Relaxed structures: amorphous SiO2/HfO2 with an oxide layer of 75% Ho and 25% B

Each slab has the added oxide between SiO2 below and HfO2 above. Learned potentials melted, quenched and relaxed it. DFT then relaxed only its middle, for up to 12 steps.

A slab (B2Hf24Ho6O108Si24), relaxed in r2SCAN:
164
Lattice="10.5 0 0 0 10.5 0 0 0 29" pbc="T T F"
O 7.487 4.775 5.196
O 4.785 4.361 5.305
O 6.222 2.207 5.468
O 9.976 4.324 5.629
O 2.153 3.563 5.665
O 9.567 6.902 5.661
Si 6.265 3.812 5.754
O 1.538 8.068 5.881
O 0.274 1.742 5.955
Si 8.825 5.439 5.959
O 9.984 9.557 6.05
O 6.051 10.086 6.028
O 8.296 1.01 6.122
Si 0.625 3.317 6.199
Si 3.409 4.463 6.188
O 2.889 5.972 6.21
O 4.306 8.141 6.285
Si 10.488 8.053 6.399
Si 9.77 0.587 6.542
Si 6.728 1.001 6.452
Si 2.859 7.511 6.649
Si 5.507 8.925 7.031
O 6.395 3.799 7.375
O 8.242 5.737 7.445
O 6.797 7.999 7.469
O 3.838 4.085 7.722
O 0.604 3.731 7.753
O 9.853 0.628 8.149
O 6.477 1.127 8.08
O 0.049 7.833 8.051
O 2.609 7.785 8.233
Si 7.15 6.618 8.262
O 4.895 9.647 8.35
Si 5.287 4.387 8.384
O 5.663 5.964 8.45
Si 1.267 8.28 8.999
Si 6.752 2.129 9.317
O 1.276 9.867 9.336
Si 0.331 0.674 9.423
Si 0.995 3.601 9.38
O 1.244 1.989 9.504
O 8.284 2.761 9.491
O 5.607 3.3 9.593
O 7.779 6.88 9.694
Si 4.784 9.488 10.001
O 2.376 4.188 10.222
O 10.394 4.338 10.268
O 1.138 7.555 10.446
O 7.085 1.057 10.543
O 6.136 8.77 10.49
O 3.54 8.622 10.65
O 4.652 0.441 10.709
O 9.824 0.755 10.7
Si 8.55 1.748 10.783
Si 6.87 7.407 10.932
O 5.697 6.296 11.182
Si 2.349 8.017 11.573
Si 2.968 3.846 11.735
Ho 0.536 5.67 11.803
O 3.405 2.309 11.891
Si 4.58 1.238 12.119
O 4.288 4.68 12.112
O 7.896 7.555 12.11
O 8.526 2.408 12.258
B 5.082 5.765 12.267
O 2.471 6.607 12.287
O 1.631 9.057 12.575
O 5.91 1.975 12.719
O 1.72 4.035 12.812
O 4.087 0.243 13.303
Si 7.353 2.277 13.379
O 5.449 6.301 13.499
O 10.065 6.271 13.777
O 9.273 9.296 13.975
Ho 7.936 7.269 14.121
O 1.571 0.798 14.278
O 7.475 3.563 14.348
Hf 0.701 9.403 14.277
O 7.808 1.15 14.501
Si 3.171 0.495 14.615
Ho 1.579 3.13 14.883
B 0.359 6.367 14.896
O 4.39 4.444 15.028
O 6.573 8.993 15.045
Si 5.173 5.852 15.073
O 3.49 1.939 15.29
O 0.787 7.613 15.346
O 3.244 9.671 15.526
O 0.683 5.243 15.637
O 6.756 6.008 15.568
Hf 8.237 9.977 15.583
O 4.266 6.943 15.876
Hf 8.003 2.719 16.117
O 10.313 2.66 16.167
O 8.724 7.924 16.234
O 10.487 10.043 16.194
Hf 5.042 8.84 16.413
Hf 4.406 3.222 16.61
O 6.181 2.414 16.76
O 8.453 0.906 17.088
O 2.354 3.716 17.075
O 8.46 4.387 17.146
O 5.316 0.054 17.272
O 5.206 4.971 17.45
Hf 7.717 6.353 17.39
Hf 10.479 8.248 17.4
Hf 0.025 4.526 17.519
O 6.597 7.996 17.56
Hf 10.472 1.064 17.725
Ho 3.237 6.237 17.921
O 1.757 7.811 17.93
O 9.714 6.426 18
O 1.94 1.188 18.304
O 4.193 8.217 18.431
O 0.113 2.849 18.77
O 4.229 2.822 18.76
O 0.106 9.797 18.765
Hf 5.823 1.093 18.894
O 1.406 5.05 18.924
Ho 2.503 9.623 19.019
Hf 2.19 3.142 19.143
O 6.889 2.744 19.303
Hf 5.768 4.322 19.273
O 7.075 5.969 19.392
Ho 6.026 8.187 19.582
O 7.074 10.296 19.664
O 4.147 0.252 19.81
O 4.043 5.445 19.781
O 2.183 4.102 21.362
O 5.685 4.099 21.36
O 9.18 4.101 21.359
O 2.187 9.352 21.366
O 5.68 9.351 21.36
O 9.182 9.35 21.362
O 2.182 1.38 21.558
O 5.681 1.379 21.559
O 9.182 1.377 21.556
O 2.183 6.63 21.556
O 5.683 6.628 21.554
O 9.183 6.629 21.557
Hf 0.432 0.267 21.847
Hf 3.931 0.265 21.848
Hf 7.43 0.266 21.844
Hf 0.432 5.517 21.844
Hf 3.932 5.516 21.843
Hf 7.432 5.516 21.843
Hf 2.182 2.853 22.947
Hf 5.682 2.853 22.947
Hf 9.181 2.854 22.944
Hf 2.184 8.101 22.948
Hf 5.683 8.102 22.945
Hf 9.183 8.102 22.948
O 0.429 4.149 23.318
O 3.933 4.148 23.318
O 7.432 4.15 23.321
O 0.431 9.398 23.322
O 3.936 9.397 23.324
O 7.43 9.399 23.319
O 0.431 1.708 23.371
O 3.93 1.706 23.373
O 7.432 1.707 23.369
O 0.433 6.957 23.371
O 3.934 6.955 23.369
O 7.433 6.957 23.368

A slab (B2Hf24Ho6O108Si24), relaxed in r2SCAN:
164
Lattice="10.5 0 0 0 10.5 0 0 0 29" pbc="T T F"
O 8.751 1.072 5.159
O 0.899 1.515 5.275
O 9.747 3.645 5.366
O 7.981 8.925 5.436
O 6.188 0.344 5.636
O 9.071 6.394 5.643
O 3.649 1.097 5.69
Si 9.928 2.061 5.746
Si 7.746 10.481 5.876
O 7.373 4.471 6.015
Si 8.949 4.845 6.148
Si 2.13 1.106 6.274
Si 8.864 7.868 6.317
O 10.311 8.581 6.397
Si 5.07 1.144 6.489
O 5.533 2.681 6.655
O 1.906 10.106 6.85
Si 6.373 3.944 7.165
O 9.815 1.931 7.375
O 2.064 2.247 7.407
O 8.029 0.079 7.481
O 5.334 5.141 7.506
Si 0.784 9.171 7.534
O 9.45 4.824 7.705
O 8.181 7.773 7.803
O 4.922 0.519 7.989
O 1.421 7.861 8.219
Si 9.256 0.728 8.314
O 7.304 3.575 8.459
O 10.433 10.126 8.546
O 3.167 4.187 8.656
Si 4.35 5.271 8.775
Si 2.384 2.801 8.87
O 3.718 6.763 8.854
Si 8.517 4.504 9.011
Si 2.67 7.973 9.297
Si 4.245 0.339 9.416
Si 8.217 7.43 9.404
O 3.508 9.381 9.387
O 3.258 1.619 9.64
O 7.879 5.868 9.555
O 8.822 1.103 9.796
O 1.065 2.89 9.784
O 9.704 7.76 9.913
O 5.186 4.938 10.104
O 9.261 3.858 10.278
O 7.118 8.124 10.407
O 5.46 0.417 10.489
O 1.779 8.053 10.666
Si 0.072 3.267 10.993
Si 0.192 8.222 11.118
Si 9.26 0.607 11.273
O 10.233 9.829 11.392
Si 4.945 5.104 11.693
Si 6.175 0.282 11.928
O 10.061 1.935 11.893
Si 6.581 7.839 11.95
O 7.823 0.496 12.04
O 0.772 4.296 11.996
O 3.348 5.046 11.954
O 5.545 6.583 12.062
O 5.631 3.823 12.39
O 0.066 7.326 12.394
O 5.862 9.258 12.411
O 5.579 1.447 12.891
Si 2.187 4.325 12.854
O 7.826 7.591 12.928
B 5.969 2.775 13.199
O 2.511 2.823 13.269
Ho 2.026 0.931 14.147
O 1.95 5.324 14.123
O 6.778 2.954 14.262
Ho 0.789 7.342 14.331
O 1.072 9.46 14.421
Ho 8.811 2.09 14.589
Si 7.994 7.382 14.561
O 8.115 5.831 14.935
O 9.384 8.126 15.082
O 0.23 1.3 15.154
O 4.679 4.732 15.346
O 6.735 8.085 15.26
O 8.259 0.2 15.391
O 3.573 0.415 15.534
Hf 10.137 9.979 15.946
Ho 6.728 4.569 15.962
Hf 2.916 5.095 15.986
Ho 6.274 9.913 16.079
O 1.714 6.744 16.34
O 8.467 3.09 16.368
O 1.951 3.48 16.651
O 4.32 8.765 16.69
Si 3.167 9.93 16.756
O 1.617 9.45 16.96
O 9.822 8.742 17.706
O 9.702 0.78 17.787
O 3.796 5.689 17.799
O 6.578 0.882 17.912
O 6.386 3.485 17.947
O 6.692 8.768 17.95
B 1.57 3.36 17.965
O 6.689 6.185 17.994
O 3.427 0.3 18.125
Hf 8.229 2.195 18.13
Hf 1.091 7.578 18.068
O 9.937 6.268 18.151
Hf 4.919 7.54 18.304
Ho 4.64 2.21 18.507
O 0.307 3.485 18.456
Hf 8.302 7.54 18.495
O 2.972 7.926 18.785
O 2.626 3.282 18.873
O 8.374 3.72 19.514
Hf 6.586 4.801 19.573
Hf 10.033 4.928 19.625
Hf 6.591 10.157 19.642
Hf 10.073 10.289 19.552
Hf 3.315 5.041 19.664
O 0.977 8.811 19.762
O 4.927 8.975 19.773
Hf 2.853 9.758 19.799
O 1.397 5.903 19.908
O 8.368 8.969 19.878
O 8.335 1.037 20.046
O 4.879 3.78 19.984
O 1.358 0.769 20.105
O 8.309 6.216 20.108
O 4.964 6.302 20.076
O 5.026 1 20.169
O 3.126 5.054 21.76
O 6.628 5.055 21.758
O 10.135 5.062 21.763
O 3.128 10.306 21.756
O 6.632 10.305 21.756
O 10.127 10.311 21.758
O 10.13 2.339 21.949
O 3.129 2.332 21.952
O 6.631 2.332 21.952
O 3.13 7.581 21.954
O 6.631 7.581 21.953
O 10.131 7.587 21.952
Hf 1.377 1.22 22.238
Hf 4.879 1.218 22.239
Hf 8.382 1.219 22.241
Hf 1.379 6.468 22.247
Hf 4.88 6.468 22.243
Hf 8.382 6.47 22.242
Hf 3.129 3.803 23.343
Hf 6.63 3.803 23.341
Hf 10.131 3.805 23.344
Hf 3.131 9.055 23.34
Hf 6.632 9.054 23.341
Hf 10.131 9.057 23.342
O 1.38 5.098 23.723
O 4.878 5.096 23.716
O 8.377 5.097 23.713
O 1.378 10.349 23.71
O 4.88 10.347 23.712
O 8.378 10.348 23.716
O 1.378 2.655 23.767
O 4.88 2.655 23.766
O 8.382 2.656 23.769
O 1.38 7.909 23.77
O 4.881 7.906 23.767
O 8.382 7.906 23.769

A slab (B2Hf24Ho6O108Si24), relaxed in r2SCAN:
164
Lattice="10.5 0 0 0 10.5 0 0 0 30" pbc="T T F"
O 8.5 3.417 5.388
O 6.526 1.433 5.906
Si 7.221 2.867 6.307
O 3.839 0.305 6.476
O 5.876 3.805 6.52
Si 9.366 3.855 6.777
Si 5.399 0.698 6.872
O 9.153 5.465 6.929
O 0.466 3.497 6.997
O 6.089 9.77 7.14
O 1.533 9.385 7.327
Si 2.679 0.043 7.623
O 3.312 3.668 7.62
O 8.234 2.994 7.659
O 7.688 7.738 7.717
Si 4.943 3.433 7.831
O 1.906 1.447 7.855
Si 1.785 3.06 7.922
O 5.182 1.82 8.062
Si 8.811 6.591 8.05
O 10.291 7.312 8.242
Si 6.584 8.789 8.307
Si 1.046 8.331 8.505
O 2.461 7.602 8.949
O 5.242 8.067 8.93
O 5.672 4.279 9.01
O 3.459 9.999 8.969
O 8.081 5.749 9.248
O 1.367 3.552 9.418
O 7.314 9.8 9.356
Si 3.756 8.474 9.501
O 0.505 9.265 9.72
Si 6.854 4.939 9.877
O 7.62 3.755 10.639
O 3.516 3.499 10.915
Si 1.91 3.76 10.939
O 6.068 5.927 10.888
Si 7.703 10.142 10.87
O 8.106 1.204 11.007
O 10.196 7.061 11.058
O 3.75 8.478 11.132
Si 10.392 8.68 11.112
O 1.491 5.264 11.346
O 8.957 9.299 11.344
Si 7.319 2.478 11.545
O 5.73 2.189 11.555
O 6.519 9.762 11.863
Si 4.513 3.062 12.125
Si 0.2 5.905 12.076
O 1.386 2.863 12.208
O 0.777 9.031 12.4
O 9.578 4.815 12.466
Si 5.804 5.806 12.472
Si 4.003 8.325 12.738
O 5.039 4.416 12.833
O 7.853 2.972 13.016
O 4.966 7.056 12.976
O 3.71 2.171 13.223
O 7.228 5.694 13.222
Si 8.313 4.517 13.434
O 0.57 6.575 13.498
O 4.664 9.655 13.473
Si 6.364 9.82 13.494
O 2.714 8.019 13.622
Si 2.175 2.698 13.652
Si 1.113 8.111 13.708
O 6.716 0.744 14.139
O 6.963 8.567 14.246
O 1.643 1.324 14.365
O 2.351 3.92 14.647
O 8.5 4.298 14.996
O 0.401 8.589 15.019
Ho 8.315 1.901 15.192
Ho 4.017 0.563 15.31
O 9.955 0.39 15.735
O 10.425 2.824 15.739
Si 0.723 1.419 15.766
O 3.435 9.2 16.1
Ho 6.83 7.685 16.164
Ho 10.243 5.025 16.257
O 4.596 2.431 16.399
Ho 3.555 4.497 16.521
O 8.925 7.094 16.645
O 5.664 0.047 16.732
O 5.17 6.188 16.717
Hf 9.994 8.938 16.745
O 1.846 1.083 16.845
O 7.925 9.599 16.782
O 1.674 5.667 16.917
B 2.855 8.634 17.134
B 6.99 0.079 17.228
O 7.607 1.526 17.165
O 1.509 8.507 17.381
Hf 4.925 1.55 18.193
O 3.537 7.972 18.239
O 9.739 4.958 18.289
O 3.161 2.821 18.415
O 6.842 7.798 18.468
O 10.146 10.098 18.519
O 10.429 2.193 18.631
O 3.511 5.357 18.649
O 3.511 0.221 18.719
O 6.857 5.23 18.665
Hf 1.784 6.698 18.707
O 6.821 0.112 18.755
Hf 5.206 6.504 18.775
O 10.351 7.46 18.826
Hf 8.741 1.148 18.936
Hf 8.535 6.526 18.939
Hf 1.733 1.385 18.957
O 5.331 2.821 19.713
O 8.305 2.72 20.045
Ho 10.328 3.865 20.107
Hf 3.333 3.984 20.157
Hf 10.407 9.008 20.242
Hf 6.779 9.163 20.221
Hf 3.485 9.291 20.198
Hf 6.838 4.042 20.27
O 5.073 7.982 20.278
O 1.807 8.072 20.298
O 1.647 5.341 20.386
O 8.529 8.037 20.395
O 1.768 2.732 20.476
O 1.558 0.047 20.56
O 8.688 0.048 20.653
O 5.105 5.281 20.657
O 8.564 5.341 20.667
O 5.148 10.48 20.745
O 3.369 4.158 22.318
O 6.866 4.162 22.321
O 10.372 4.166 22.317
O 3.371 9.41 22.309
O 6.87 9.414 22.314
O 10.37 9.415 22.317
O 3.372 1.437 22.512
O 6.872 1.441 22.506
O 10.372 1.442 22.504
O 3.37 6.684 22.505
O 6.871 6.688 22.508
O 10.369 6.692 22.515
Hf 1.62 0.324 22.796
Hf 5.122 0.323 22.796
Hf 8.622 0.325 22.796
Hf 1.617 5.573 22.8
Hf 5.12 5.569 22.799
Hf 8.621 5.576 22.802
Hf 3.371 2.907 23.902
Hf 6.871 2.907 23.902
Hf 10.372 2.909 23.898
Hf 3.371 8.157 23.893
Hf 6.871 8.16 23.897
Hf 10.371 8.162 23.902
O 1.619 1.759 24.325
O 5.124 1.76 24.323
O 8.622 1.759 24.324
O 1.617 4.201 24.274
O 5.116 4.202 24.278
O 8.623 4.201 24.272
O 1.623 7.011 24.326
O 5.121 7.011 24.319
O 8.618 7.012 24.331
O 1.623 9.453 24.268
O 5.12 9.452 24.267
O 8.62 9.454 24.27

A slab (B2Hf24Ho6O108Si24), relaxed in r2SCAN:
164
Lattice="10.5 0 0 0 10.5 0 0 0 29" pbc="T T F"
O 8.848 3.365 5.241
O 1.021 2.878 5.261
O 9.662 0.844 5.391
O 3.728 3.622 5.426
O 1.872 5.429 5.447
O 8.934 8.699 5.388
O 8.555 5.945 5.47
O 5.6 1.878 5.729
O 6.349 4.383 5.722
Si 10.038 2.383 5.78
Si 2.183 3.877 5.856
Si 7.954 4.515 5.987
O 3.03 7.819 6.075
Si 8.817 10.15 6.123
Si 5.149 3.364 6.174
Si 9.135 7.288 6.189
O 4.617 9.996 6.243
O 7.244 10.468 6.24
Si 1.817 6.752 6.403
O 0.26 7.228 6.367
Si 5.798 0.552 6.619
Si 4.233 8.568 6.91
O 5.679 7.827 7.105
O 10.024 2.492 7.408
O 2.139 3.711 7.477
O 8.223 7.359 7.548
O 8.171 4.303 7.602
O 9.385 9.998 7.624
O 4.959 3.397 7.802
O 2.187 6.271 7.914
O 5.723 0.973 8.201
Si 6.803 7.678 8.274
Si 9.48 3.697 8.35
O 3.749 8.803 8.424
O 1.15 9.013 8.421
O 0.044 4.913 8.453
Si 1.66 4.864 8.509
Si 10.202 9.527 8.905
Si 5.307 2.347 8.996
O 6.948 9.018 9.224
O 6.32 6.509 9.281
Si 2.472 8.857 9.424
O 9.274 3.103 9.823
O 9.38 8.398 9.809
O 6.5 3.016 9.895
O 10.404 0.223 9.989
O 2.167 4.513 9.974
O 4.119 2.042 10.072
O 2.198 7.443 10.252
Si 7.977 8.852 10.502
O 2.918 9.898 10.523
Si 6.087 6.648 10.874
O 4.586 7.143 11.272
Si 9.48 3.134 11.421
Si 6.546 3.651 11.402
O 7.123 7.802 11.433
O 8.293 10.16 11.397
Si 9.893 0.176 11.545
Si 1.773 4.374 11.535
O 6.398 5.25 11.52
Si 2.942 7.088 11.634
Si 3.924 2.251 11.704
O 0.171 4.196 11.784
Ho 4.544 9.597 11.951
O 9.916 1.719 12.055
O 2.579 3.093 12.068
O 5.244 3.093 12.146
O 8.015 3.416 12.056
O 2.356 5.714 12.239
O 3.869 0.951 12.62
O 0.21 9.79 12.568
O 2.893 8.251 12.738
O 5.26 9.174 13.893
Ho 1.604 9.294 14.091
O 6.045 2.597 14.651
O 7.319 5.125 14.843
O 4.291 4.946 14.911
O 0.739 7.583 15.239
B 4.488 6.186 15.284
Si 6.979 3.615 15.428
B 7.09 6.318 15.431
O 10.251 10.271 15.424
O 5.785 6.812 15.541
O 3.536 7.138 15.541
Ho 4.157 3 15.664
Hf 4.744 8.94 15.675
O 3.025 10.06 15.685
Ho 10.263 1.904 15.995
O 1.773 2.961 15.96
O 8.381 3.057 16.049
O 8.045 7.078 16.101
Hf 9.812 8.506 16.118
O 6.366 9.695 16.629
O 6.082 3.815 16.829
Ho 2.001 6.78 17.176
O 0.638 4.988 17.64
O 0.765 8.654 17.578
O 0.85 1.529 17.834
O 3.602 1.9 17.756
O 3.328 4.918 17.772
O 3.608 8.467 17.802
O 8.818 1.4 17.867
Ho 2.345 10.346 17.853
Hf 1.911 3.397 17.962
O 8.824 8.636 17.95
Hf 7.472 3.137 18.23
O 8.312 5.093 18.199
Hf 7.448 10.271 18.173
Hf 7.52 6.973 18.289
O 6.339 1.33 18.632
O 5.668 6.496 18.735
O 6.526 8.786 19.179
Hf 4.439 5.058 19.448
Hf 10.047 5.1 19.4
Hf 10.117 1.467 19.523
Hf 4.622 1.812 19.496
O 5.832 3.585 19.455
O 0.654 6.814 19.474
Hf 4.611 8.376 19.488
Hf 10.245 8.594 19.534
O 0.619 3.337 19.6
O 0.842 10.272 19.695
O 3.794 10.352 19.764
O 8.631 3.168 19.93
O 3.285 3.333 19.959
O 3.458 6.79 20.042
O 8.632 6.913 19.951
O 8.72 10.329 19.965
O 4.598 1.572 21.633
O 9.845 1.569 21.613
O 4.596 5.071 21.632
O 9.846 5.064 21.617
O 4.599 8.566 21.631
O 9.846 8.57 21.615
O 2.07 1.568 21.82
O 7.317 1.565 21.817
O 2.072 5.065 21.823
O 7.317 5.067 21.81
O 2.073 8.57 21.822
O 7.318 8.565 21.807
Hf 3.188 3.316 22.118
Hf 8.435 3.317 22.095
Hf 3.189 6.818 22.115
Hf 8.436 6.816 22.095
Hf 3.186 10.319 22.114
Hf 8.434 10.316 22.094
Hf 0.594 1.566 23.203
Hf 5.853 1.564 23.214
Hf 0.598 5.063 23.205
Hf 5.853 5.066 23.212
Hf 0.597 8.567 23.203
Hf 5.855 8.563 23.21
O 1.745 3.313 23.639
O 4.559 3.32 23.592
O 7.001 3.317 23.628
O 9.803 3.315 23.57
O 1.744 6.816 23.632
O 4.557 6.817 23.591
O 7.002 6.816 23.626
O 9.804 6.817 23.569
O 1.743 10.316 23.636
O 4.557 10.319 23.587
O 7.001 10.31 23.628
O 9.801 10.322 23.569

A slab (B2Hf24Ho6O108Si24), relaxed in r2SCAN:
164
Lattice="10.5 0 0 0 10.5 0 0 0 29" pbc="T T F"
O 0.058 4.29 5.128
O 0.013 8.662 5.12
O 9.067 2.102 5.237
O 8.322 10.027 5.199
O 1.52 6.485 5.371
O 8.272 7.332 5.394
O 6.614 1.457 5.518
O 2.605 4.09 5.493
O 2.578 8.879 5.46
O 8.034 4.657 5.59
Si 9.26 3.594 5.797
Si 1.286 8.006 5.848
Si 9.034 8.709 5.769
Si 8.101 0.973 5.873
Si 1.323 4.971 5.868
O 4.821 10.1 5.883
O 4.25 2.17 5.977
O 4.728 7.453 6.014
O 4.949 4.838 6.316
Si 3.943 8.838 6.31
Si 5.319 1.043 6.373
Si 3.852 3.66 6.405
Si 8.076 6.075 6.397
Si 5.199 6.271 7.02
O 6.773 6.34 7.281
O 9.481 3.463 7.414
O 9.126 8.83 7.394
O 8.233 0.871 7.495
O 1.112 4.947 7.496
O 9.29 6.03 7.479
O 1.049 8.034 7.461
O 3.565 8.89 7.889
O 5.707 0.946 7.963
O 3.523 3.583 7.965
Si 10.117 4.784 8.118
Si 10.39 8.672 8.397
O 4.507 6.543 8.467
Si 7.152 0.854 8.714
O 1.491 1.993 8.742
O 0.314 10.168 8.824
Si 3.805 7.842 9.115
Si 2.697 3.048 9.189
O 6.978 9.981 9.59
Si 0.86 0.855 9.733
O 10.141 4.621 9.715
O 7.638 1.962 9.811
O 10.316 7.817 9.764
O 2.199 4.332 10.003
O 2.452 7.648 9.96
O 3.784 2.236 10.065
O 4.945 8.321 10.129
O 2.106 0.359 10.674
O 10.112 1.352 10.673
Si 5.87 9.478 10.677
Si 1.07 7.553 10.79
Si 0.848 4.614 10.853
O 4.856 0.155 11.138
Si 3.522 1.046 11.093
Si 8.601 1.81 11.128
O 0.903 6.112 11.455
O 0.804 3.575 12.03
O 1.033 8.594 12.023
O 6.636 8.9 11.988
O 7.945 0.621 12.07
O 8.626 2.983 12.218
O 3.321 1.66 12.552
Si 7.72 9.726 12.845
O 5.739 4.205 12.979
O 9.111 8.931 13.002
O 4.316 6.123 13.338
Si 0.201 9.134 13.291
B 4.628 4.795 13.369
O 0.609 0.155 13.642
Ho 0.276 2.324 13.591
Ho 7.134 2.893 13.873
Si 3.732 2.203 13.99
O 3.639 3.886 13.991
O 7.156 10.039 14.342
O 5.168 1.582 14.459
O 3.663 9.206 14.511
O 0.531 8.424 14.711
O 8.963 2.036 14.837
O 2.469 1.899 14.941
Hf 3.734 7.151 14.9
O 1.917 6.287 15.092
O 0.546 3.738 15.284
Hf 5.317 10.069 15.415
O 7.535 4.306 15.613
Ho 1.942 10.219 15.578
Hf 2.438 4.367 15.788
O 4.306 5.563 15.989
O 5.379 8.014 16.05
Ho 8.685 10.458 16.107
Hf 9.284 3.489 16.334
Hf 0.406 7.16 16.364
O 0.268 0.522 16.661
Ho 6.369 5.917 16.687
O 3.903 0.13 16.849
O 9.313 8.36 16.806
O 9.741 5.471 16.985
O 6.599 10.34 16.954
O 1.825 8.434 17.064
O 8.503 1.88 17.349
O 3.141 3.328 17.334
O 1.865 5.529 17.515
O 5.71 2.431 17.664
Hf 3.747 1.678 18.23
O 10.373 3.16 18.154
O 5.499 4.846 18.306
O 7.14 7.503 18.315
Ho 5.372 8.695 18.337
Hf 0.031 1.042 18.533
O 8.71 10.287 18.502
Hf 7.113 1.243 18.656
B 5.697 3.469 18.679
O 3.835 7.23 18.655
Hf 0.345 4.993 18.752
O 0.01 7.143 18.852
Hf 8.858 8.339 18.88
O 2.028 1.092 18.977
Hf 3.492 5.077 19.023
Hf 1.968 8.14 19.072
O 5.534 0.102 19.398
O 0.478 9.649 19.448
O 6.856 3.231 19.546
O 4.484 3.161 19.554
O 1.885 3.886 19.672
O 1.982 6.309 19.989
O 7.777 1.005 20.605
O 10.358 1.513 20.706
O 2.769 9.108 20.705
O 10.155 4.823 20.776
O 7.825 5.838 20.973
O 7.997 8.669 21.029
O 4.408 5.052 21.089
O 5.312 8.427 21.17
Hf 0.916 3.221 21.335
Hf 5.9 3.534 21.356
Hf 6.342 10.272 21.438
Hf 1.201 10.376 21.37
O 5.205 1.612 21.511
Hf 0.808 6.483 21.592
O 0.35 8.452 21.706
O 2.228 1.772 21.862
Hf 6.479 6.956 22.118
Hf 8.899 1.457 22.28
O 1.844 4.678 22.341
O 7.533 2.952 22.402
Hf 8.688 4.765 22.498
Hf 3.687 8.592 22.573
Hf 9.072 8.736 22.739
O 6.41 5.028 22.804
O 2.391 7.006 22.799
O 10.22 0.008 22.891
Hf 3.814 1.363 22.943
O 9.996 3.146 22.923
Hf 3.698 5.265 22.904
O 7.722 10.414 22.946
O 9.771 6.425 22.984
O 2.493 10.155 23.103
O 5.006 10.173 23.064
O 4.776 6.978 23.337
O 4.145 3.313 23.418
O 7.538 7.714 23.511

A slab (B2Hf24Ho6O108Si24), relaxed in r2SCAN:
164
Lattice="10.5 0 0 0 10.5 0 0 0 29" pbc="T T F"
O 4.976 3.59 5.465
O 7.311 4.863 5.517
O 5.118 6.359 5.526
O 6.064 8.851 5.578
O 5.819 0.955 5.667
O 8.28 0.032 5.798
O 0.345 1.408 5.844
O 8.697 2.614 5.771
O 3.318 1.573 5.944
Si 5.746 4.946 5.982
Si 4.845 2.131 6.217
O 3.46 8.271 6.181
Si 6.719 10.214 6.202
Si 9.296 1.217 6.348
Si 8.514 4.124 6.329
O 9.864 5.05 6.275
Si 5.002 7.804 6.255
Si 1.825 1.175 6.522
O 1.703 10.051 6.527
O 1.164 7.209 6.733
Si 2.095 8.552 7.007
Si 0.31 5.913 7.307
O 5.679 4.941 7.615
O 5.481 2.404 7.727
O 1.847 2.175 7.81
O 7.958 3.794 7.826
O 6.62 9.999 7.84
O 5.318 7.782 7.855
O 9.252 0.925 7.977
O 1.253 4.799 8.039
Si 6.4 3.652 8.299
O 9.771 6.56 8.332
O 2.117 8.838 8.606
Si 1.799 3.466 8.788
Si 5.643 9.071 8.789
O 8.858 8.914 9.006
O 4.357 10.012 9.107
Si 9.064 0.014 9.298
O 3.139 3.886 9.623
Si 9.407 7.477 9.591
Si 2.834 9.836 9.686
O 0.756 2.87 9.938
O 6.508 3.551 9.854
O 2.396 0.858 10.02
O 10.428 0.244 10.133
O 6.228 8.576 10.203
O 7.878 0.57 10.274
O 8.295 6.606 10.376
O 0.207 7.72 10.531
Si 0.972 1.399 10.611
O 2.417 9.117 11.072
Si 3.421 4.379 11.172
O 4.072 5.908 11.15
Si 6.317 3.563 11.407
Si 1.246 8.178 11.665
O 4.748 3.588 11.778
Si 6.143 8.581 11.82
Si 7.566 0.769 11.854
Si 8.051 6.211 11.944
O 6.976 4.918 12.041
O 6.903 2.227 12.088
O 0.863 1.414 12.228
O 2.199 4.267 12.169
O 2.12 6.987 12.335
O 4.632 8.245 12.315
Si 3.755 6.848 12.444
O 6.576 10.063 12.351
O 7.166 7.504 12.481
O 9.428 6.047 12.687
O 8.866 0.695 12.806
O 0.465 8.785 12.943
Si 10.146 1.653 13.294
O 9.742 3.218 13.318
Ho 0.634 5.039 13.499
O 4.117 6.274 13.89
Ho 5.471 4.602 14.16
B 0.506 8.332 14.246
O 4.49 2.802 14.336
O 7.665 4.828 14.669
O 0.944 7.115 14.719
O 10.304 1.306 14.865
O 0.007 9.159 15.213
O 2.918 0.04 15.27
O 6.431 7.731 15.427
Ho 8.145 9.074 15.413
Ho 8.993 3.197 15.536
O 0.398 4.254 15.583
Hf 4.057 1.585 15.689
Ho 4.32 8.799 15.665
O 5.643 0.236 15.755
Hf 7.394 6.084 16.151
O 9.03 7.281 16.249
O 5.744 4.699 16.298
Ho 1.082 0.352 16.547
O 2.371 2.38 16.848
Hf 0.62 7.563 16.81
O 2.436 8.473 16.93
O 8.619 4.75 17.219
O 7.384 2.2 17.384
O 10.1 2.203 17.406
O 7.74 9.553 17.382
Hf 0.92 3.731 17.462
O 4.856 2.078 17.565
O 4.872 9.209 17.653
O 10.491 9.263 17.711
O 1.214 5.802 17.752
Hf 6.155 0.325 17.881
Hf 6.113 3.751 18.01
O 4.292 6.069 18.001
O 6.67 6.166 18.322
O 2.355 0.37 18.599
B 5.377 6.633 18.632
Hf 3.398 2.09 19.048
Hf 8.772 2.144 19.044
Hf 3.343 9.155 18.974
Hf 9.003 9.4 19.023
O 2.197 3.753 19.107
Hf 8.693 5.478 19.114
Hf 2.749 5.767 19.221
O 7.549 0.495 19.358
O 10.077 3.988 19.422
O 9.482 7.367 19.356
O 4.776 0.443 19.537
O 4.774 3.762 19.51
O 7.503 3.823 19.482
O 2.196 7.596 19.519
O 10.056 0.537 19.581
O 5.099 7.544 19.593
O 3.625 2.183 21.183
O 8.876 2.179 21.182
O 3.628 5.676 21.178
O 8.875 5.681 21.178
O 3.625 9.192 21.175
O 8.874 9.191 21.174
O 0.901 2.181 21.381
O 6.151 2.178 21.372
O 0.898 5.678 21.375
O 6.149 5.674 21.378
O 0.898 9.182 21.371
O 6.147 9.177 21.375
Hf 5.032 0.428 21.664
Hf 10.282 0.431 21.666
Hf 5.032 3.924 21.669
Hf 10.284 3.928 21.669
Hf 5.038 7.426 21.665
Hf 10.285 7.431 21.662
Hf 2.369 2.179 22.769
Hf 7.616 2.175 22.764
Hf 2.37 5.678 22.76
Hf 7.62 5.675 22.763
Hf 2.369 9.183 22.759
Hf 7.62 9.18 22.76
O 3.658 0.431 23.137
O 8.907 0.427 23.139
O 3.66 3.93 23.141
O 8.908 3.93 23.138
O 3.662 7.432 23.131
O 8.912 7.432 23.131
O 1.216 0.428 23.193
O 6.465 0.428 23.189
O 1.22 3.932 23.195
O 6.468 3.923 23.194
O 1.223 7.431 23.183
O 6.473 7.426 23.19
